Relaxed structures from a DFT study of these cases:
- interstitial P in RuAl (Pm-3m)
- a neutral Al vacancy in RuAl (Pm-3m); reconstructed, with one Ru atom moved from its own site to a site of Al
- P trapped at a vacancy of Al in RuAl (Pm-3m)
- a neutral Ru vacancy in RuAl (Pm-3m)
- P trapped at a vacancy of Ru in RuAl (Pm-3m)
- P migration by the interstitial mechanism in RuAl (Pm-3m)

They can include metastable forms, forms that only their symmetry keeps from distorting, and reference structures, such as a clean host or a free molecule. Many lattices were held, and may come from another functional. Learned potentials proposed many of the starting structures, and made any amorphous part.

A supercell (54 Al, 1 P and 54 Ru atoms), relaxed in r2SCAN:
109
Lattice="8.9562 0 8.9562 0 8.9562 8.9562 -8.9562 0 8.9562" pbc="T T T"
Al -1.51 1.492 4.508
Al 1.493 1.493 4.64
Ru -2.981 2.991 5.972
Ru -0.015 3.001 6.004
Ru 3.002 3.001 6.003
Ru -0.005 5.967 5.972
Al -4.466 1.492 7.413
Al -1.504 1.492 7.477
Al 1.493 1.492 7.474
Al 4.491 1.493 7.477
Al -1.497 4.482 7.487
Al 1.493 4.49 7.477
Ru -3.007 0.004 8.957
Ru 0.001 0 8.957
Ru 2.985 0 8.957
Ru 5.994 0.004 8.957
P -7.463 1.479 8.958
Ru -5.938 3.016 8.957
Ru -3.009 2.981 8.957
Ru 0.001 2.985 8.957
Ru 2.986 2.985 8.957
Ru -2.985 5.971 8.957
Ru 0.004 5.994 8.957
Ru -0.04 8.914 8.956
Al -1.504 1.493 10.437
Al 1.493 1.493 10.44
Al 4.491 1.493 10.437
Al -1.497 4.482 10.427
Al 1.493 4.49 10.437
Al 4.484 4.482 10.427
Al -4.466 1.492 10.5
Al 7.453 1.492 10.5
Al -4.453 4.502 10.468
Al -1.519 7.437 10.47
Al 1.493 7.452 10.501
Al -7.464 1.499 11.111
Ru -2.981 2.991 11.942
Ru -0.015 3.001 11.91
Ru 3.002 3.001 11.91
Ru 5.968 2.991 11.942
Ru -5.964 5.974 11.942
Ru -2.986 5.971 11.931
Ru -0.005 5.967 11.942
Ru 2.992 5.967 11.942
Ru -2.989 8.95 11.942
Ru -5.909 3.046 12.026
Ru 8.896 3.046 12.026
Ru -0.058 8.898 12.024
Ru 3.045 8.898 12.024
Al 1.493 1.493 13.275
Al -1.51 1.493 13.406
Al 4.497 1.492 13.406
Al -1.523 4.508 13.405
Al 1.493 4.497 13.406
Al 4.509 4.508 13.406
Al -4.448 7.434 13.407
Al -4.459 1.492 13.464
Al -7.463 4.497 13.464
Al -4.447 4.508 13.465
Al 7.434 4.508 13.465
Al -1.521 7.434 13.463
Al 1.493 7.446 13.463
Al 4.508 7.434 13.463
Ru -0.06 3.046 14.844
Ru 3.047 3.046 14.845
Ru -5.912 8.898 14.846
Ru -2.988 2.991 14.929
Ru -5.965 5.967 14.928
Ru -2.984 5.971 14.938
Ru -0.005 5.974 14.928
Ru 2.992 5.974 14.928
Ru 5.971 5.971 14.938
Ru -2.981 8.95 14.928
Ru 5.968 8.95 14.928
Ru -0.015 8.94 14.959
Ru 3.002 8.94 14.96
Al 1.492 1.499 15.76
Al -1.503 1.492 16.37
Al -4.472 4.482 16.443
Al -1.516 4.502 16.402
Al 1.493 4.489 16.37
Al 4.503 4.503 16.402
Al -4.451 7.437 16.399
Al 7.437 7.437 16.399
Al -7.463 7.452 16.369
Al -1.496 7.459 16.443
Al 1.493 7.451 16.433
Al 4.482 7.459 16.443
Ru -2.96 2.981 17.913
Ru -0.031 3.015 17.913
Ru 0.005 5.946 17.913
Ru 2.982 5.946 17.913
Ru -5.974 5.993 17.913
Ru -2.985 5.971 17.913
Ru -5.93 8.914 17.913
Al -1.516 4.502 19.424
Al -4.451 7.437 19.427
Al -1.496 7.458 19.383
Al 1.494 7.451 19.393
Al 4.483 7.459 19.383
Al 1.494 4.489 19.456
Ru -2.984 5.971 20.888
Ru -0.005 5.974 20.898
Ru -0.015 8.94 20.867
Ru 3.002 8.941 20.867
Ru -2.981 8.95 20.898
Al -1.522 7.434 22.363
Al 1.493 7.446 22.363
Ru -0.058 8.898 23.802

A supercell (53 Al, 1 P and 54 Ru atoms), relaxed in r2SCAN:
108
Lattice="8.9562 0 8.9562 0 8.9562 8.9562 -8.9562 0 8.9562" pbc="T T T"
Ru 0.06 0.06 3.045
Ru 2.926 0.059 3.044
Ru 0.06 2.927 3.045
Al -1.574 1.493 4.479
P 1.493 1.492 4.48
Ru 0.058 0.059 5.913
Ru 2.926 0.059 5.912
Ru 0.06 2.926 5.912
Ru 2.926 2.927 5.912
Ru -2.981 2.992 5.978
Ru -0.007 5.966 5.978
Al -4.479 1.492 7.464
Al -1.483 1.493 7.453
Al 1.493 1.492 7.544
Al 4.468 1.493 7.453
Al -1.484 4.469 7.454
Al 1.492 4.469 7.453
Ru -2.986 0.002 8.957
Ru 5.971 0.002 8.957
Ru -5.965 2.992 8.963
Ru -2.986 2.983 8.957
Ru -0.006 2.992 8.95
Ru 2.991 2.991 8.95
Ru 5.97 2.983 8.957
Ru -2.986 5.971 8.957
Ru 0.001 5.971 8.957
Ru 2.983 5.971 8.957
Ru -0.007 8.95 8.963
Al -7.464 1.492 10.368
Al -1.492 1.493 10.45
Al 1.493 1.493 10.449
Al -1.495 4.48 10.447
Al 1.493 4.477 10.449
Al 4.48 4.48 10.447
Al -4.489 1.493 10.461
Al 4.477 1.493 10.45
Al 7.473 1.493 10.461
Al -4.488 4.469 10.46
Al -1.484 7.473 10.46
Al 1.493 7.473 10.46
Ru -0.001 0 11.941
Ru 2.985 0 11.941
Ru -2.991 2.992 11.935
Ru -0.001 2.986 11.941
Ru 2.985 2.986 11.941
Ru 5.975 2.992 11.936
Ru -5.965 5.966 11.936
Ru -2.986 5.971 11.945
Ru -0.006 5.976 11.935
Ru 2.991 5.976 11.935
Ru 5.971 5.971 11.945
Ru -2.981 8.95 11.937
Ru -6.032 2.926 12.001
Al -4.398 1.493 13.434
Al -1.492 1.493 13.435
Al 1.493 1.493 13.436
Al 4.477 1.493 13.435
Al -4.489 4.468 13.435
Al -1.492 4.477 13.435
Al 1.493 4.477 13.435
Al 4.477 4.477 13.435
Al 7.474 4.468 13.435
Al -7.464 4.561 13.436
Al 1.492 7.382 13.434
Al -4.479 7.465 13.435
Al -1.482 7.474 13.435
Al 4.468 7.473 13.434
Ru -2.99 2.991 14.933
Ru -0.001 2.986 14.929
Ru 2.986 2.986 14.93
Ru -5.965 5.967 14.934
Ru -2.986 5.971 14.924
Ru -0.006 5.975 14.934
Ru 2.992 5.976 14.934
Ru 5.971 5.971 14.925
Ru 5.966 8.95 14.933
Ru -5.97 8.955 14.929
Ru -2.981 8.95 14.934
Al -1.492 1.492 16.42
Al 1.492 1.493 16.42
Al -4.487 4.469 16.41
Al -1.496 4.48 16.423
Al 1.493 4.477 16.42
Al 4.48 4.481 16.423
Al -7.464 7.464 16.42
Al -4.476 7.461 16.423
Al -1.484 7.473 16.41
Al 1.492 7.473 16.409
Al 4.469 7.473 16.41
Al 7.46 7.461 16.423
Ru -0.007 2.991 17.919
Ru -2.985 5.971 17.913
Ru 0.001 5.971 17.913
Ru 2.983 5.971 17.913
Ru -5.964 8.95 17.919
Ru 2.992 8.95 17.907
Ru -0.006 8.95 17.907
Al -1.483 4.468 19.416
Al 1.492 4.469 19.416
Al -4.487 7.473 19.416
Al -1.495 7.462 19.404
Al 1.492 7.465 19.406
Al 4.48 7.462 19.404
Ru -0.007 5.967 20.892
Ru -2.99 8.951 20.892
Al -1.492 7.465 22.391
Al 1.492 7.464 22.391
Ru -0.001 8.955 23.886

A supercell (54 Al, 1 P and 53 Ru atoms), relaxed in r2SCAN:
108
Lattice="8.9562 0 8.9562 0 8.9562 8.9562 -8.9562 0 8.9562" pbc="T T T"
Al -1.478 1.494 4.46
Al 1.483 1.483 4.458
Ru 0 -0.001 5.949
Ru -2.972 0.006 5.97
Ru 2.983 0.008 5.972
Ru -2.971 2.983 5.973
Ru 0.008 2.983 5.972
Ru 2.974 2.974 5.984
Al -4.469 1.504 7.46
Al -1.48 1.488 7.471
Al 1.484 1.484 7.477
Al 4.498 1.486 7.476
Al -1.48 4.494 7.464
Al 1.486 4.498 7.476
Ru -2.995 0 8.957
Ru 3.011 -0.001 8.958
Ru -2.971 2.988 8.953
Ru -0.001 3.011 8.958
Ru 2.985 2.985 8.953
Ru -0.014 6.121 8.968
P -0.209 8.747 9.122
Al -4.467 1.51 10.45
Al -1.484 1.491 10.442
Al 1.488 1.488 10.437
Al 4.495 1.494 10.435
Al -4.488 4.468 10.433
Al -1.489 4.49 10.447
Al 1.494 4.495 10.435
Al 4.481 4.481 10.434
Al -7.409 1.548 10.482
Al 7.393 1.593 10.521
Al 1.594 7.392 10.521
Al -1.628 7.328 10.585
Ru -0.012 8.943 11.802
Ru -5.969 0.01 11.921
Ru -2.977 0.005 11.939
Ru 2.987 0.007 11.935
Ru 5.969 0.01 11.946
Ru -2.977 2.987 11.941
Ru 0.007 2.987 11.935
Ru 2.981 2.982 11.93
Ru 0.01 5.969 11.946
Ru 5.973 5.973 11.949
Ru 0 0 11.953
Ru -5.959 2.997 11.957
Ru 5.947 3.009 11.969
Ru -3.031 5.925 11.991
Ru 3.01 5.947 11.969
Al -4.477 1.49 13.435
Al -1.489 1.504 13.434
Al 1.496 1.496 13.435
Al 4.473 1.49 13.442
Al -7.466 4.479 13.435
Al -1.473 4.47 13.444
Al 1.49 4.473 13.442
Al 4.467 4.466 13.442
Al 7.483 4.478 13.434
Al -4.486 7.483 13.444
Al -1.489 7.467 13.421
Al 1.494 7.478 13.417
Al 4.478 7.482 13.434
Al -4.497 4.459 13.452
Ru -2.967 0.01 14.928
Ru 2.972 0.009 14.947
Ru -2.999 2.999 14.913
Ru 0.009 2.972 14.947
Ru 2.993 2.993 14.919
Ru 5.942 5.941 14.898
Ru -5.957 5.957 14.913
Ru -2.979 5.977 14.923
Ru 0.006 5.984 14.927
Ru 2.983 5.985 14.929
Al 7.378 7.378 16.315
Al 1.527 1.527 16.394
Al -1.532 1.557 16.366
Al -4.476 4.481 16.427
Al -1.496 4.489 16.408
Al 1.504 4.487 16.416
Al 4.47 4.47 16.427
Al -7.399 7.424 16.366
Al -4.468 7.46 16.407
Al -1.485 7.471 16.426
Al 1.489 7.476 16.428
Al 4.494 7.476 16.42
Ru -2.963 2.986 17.908
Ru -0.001 2.991 17.915
Ru 2.967 2.967 17.908
Ru -5.969 5.993 17.907
Ru -2.977 5.979 17.91
Ru 0 5.961 17.914
Ru 2.988 5.985 17.909
Ru 5.966 5.966 17.907
Ru 6.12 8.942 17.924
Ru -5.965 8.955 17.915
Ru -0.003 8.953 17.919
Al -1.503 4.49 19.416
Al 1.51 4.489 19.406
Al -4.466 7.453 19.416
Al -1.487 7.469 19.4
Al 1.491 7.472 19.398
Al 4.49 7.467 19.404
Ru 0.01 2.987 20.877
Ru 0.005 5.979 20.895
Ru 2.988 5.979 20.897
Al -1.497 7.459 22.389
Al 1.504 7.468 22.39
Ru 0.01 5.99 23.884
Ru -0.002 8.954 23.907

A supercell (54 Al, 1 P and 53 Ru atoms), relaxed in r2SCAN:
108
Lattice="8.9562 0 8.9562 0 8.9562 8.9562 -8.9562 0 8.9562" pbc="T T T"
Ru -0.067 0.068 2.779
Al -1.488 1.489 4.539
Al 1.473 1.485 4.451
Ru -5.966 0.001 5.967
Ru 2.977 0.006 5.977
Ru 0.008 2.983 5.971
Ru 2.98 2.975 5.975
Ru 0 5.966 5.967
Al -4.484 1.491 7.467
Al -1.489 1.49 7.469
Al 1.488 1.49 7.472
Al 4.502 1.488 7.484
Al -1.49 4.484 7.467
Al 1.493 4.486 7.466
Ru 0.007 6.056 8.949
Ru -2.992 0.001 8.956
Ru 0.001 0 8.956
Al 8.94 0.017 8.972
Ru 6.176 0.068 9.025
Ru 6.015 2.942 9.014
Ru -2.982 2.983 8.955
Ru 0 2.993 8.956
Ru 2.984 2.983 8.951
Ru 2.991 5.966 8.959
Al -4.482 1.49 10.446
Al -1.487 1.488 10.443
Al 1.489 1.49 10.444
Al 4.414 1.492 10.447
Al -4.478 4.478 10.443
Al -1.49 4.483 10.446
Al 1.49 4.485 10.445
Al 4.482 4.475 10.443
Al -7.321 1.56 10.514
Al -1.56 7.321 10.514
Al 1.564 7.393 10.52
P 7.324 1.634 10.584
Ru -2.98 0 11.94
Ru 0.001 0.001 11.947
Ru 6.015 0.058 11.899
Ru 8.899 2.941 11.898
Ru -2.979 2.98 11.938
Ru 0.001 2.981 11.94
Ru 2.982 2.988 11.947
Ru 5.984 2.974 11.932
Ru 0.005 5.976 11.949
Ru 5.97 5.976 11.947
Ru 2.981 8.952 11.949
Ru -5.957 3.011 11.97
Ru -3.011 5.957 11.97
Ru 3.004 5.954 11.963
Al -4.478 1.485 13.434
Al -1.488 1.489 13.442
Al 1.488 1.488 13.444
Al 4.482 1.484 13.43
Al -7.478 4.472 13.426
Al -4.479 4.479 13.434
Al -1.485 4.478 13.434
Al 1.486 4.483 13.438
Al 4.474 4.483 13.436
Al 7.472 4.475 13.43
Al -4.471 7.479 13.426
Al -1.484 7.485 13.407
Al 1.477 7.48 13.415
Al 4.473 7.472 13.438
Ru -3.012 3.012 14.912
Ru 0.005 2.993 14.932
Ru 3.004 3.007 14.907
Ru 5.969 2.989 14.927
Ru -5.946 5.947 14.902
Ru -2.974 5.977 14.931
Ru -0.005 5.98 14.933
Ru 2.975 5.982 14.936
Ru 5.95 5.953 14.907
Ru -2.981 8.949 14.928
Ru 0.005 8.952 14.919
Ru 5.964 8.951 14.933
Al -1.561 1.562 16.281
Al -7.386 7.386 16.348
Al 1.566 1.569 16.352
Al -4.471 4.472 16.437
Al -1.487 4.455 16.44
Al 1.48 4.463 16.436
Al 4.474 4.483 16.427
Al 7.389 7.392 16.352
Al -4.485 7.464 16.423
Al -1.489 7.47 16.428
Al 1.49 7.467 16.426
Al 4.493 7.477 16.436
Ru 2.982 2.993 17.907
Ru -2.982 5.974 17.907
Ru 0.004 5.959 17.909
Ru 2.979 5.978 17.919
Ru 5.964 5.976 17.908
Ru -6.056 8.95 17.905
Ru 2.999 8.953 17.909
Ru -0.067 2.782 17.981
Al -1.491 4.544 19.404
Al 1.475 4.455 19.399
Al -4.484 7.467 19.402
Al -1.488 7.469 19.401
Al 1.487 7.47 19.4
Al 4.502 7.482 19.399
Ru 0.007 5.974 20.898
Ru 2.98 5.977 20.889
Ru 2.983 8.951 20.898
Al -1.487 7.469 22.4
Al 1.49 7.467 22.401
Ru 0.007 8.95 23.974
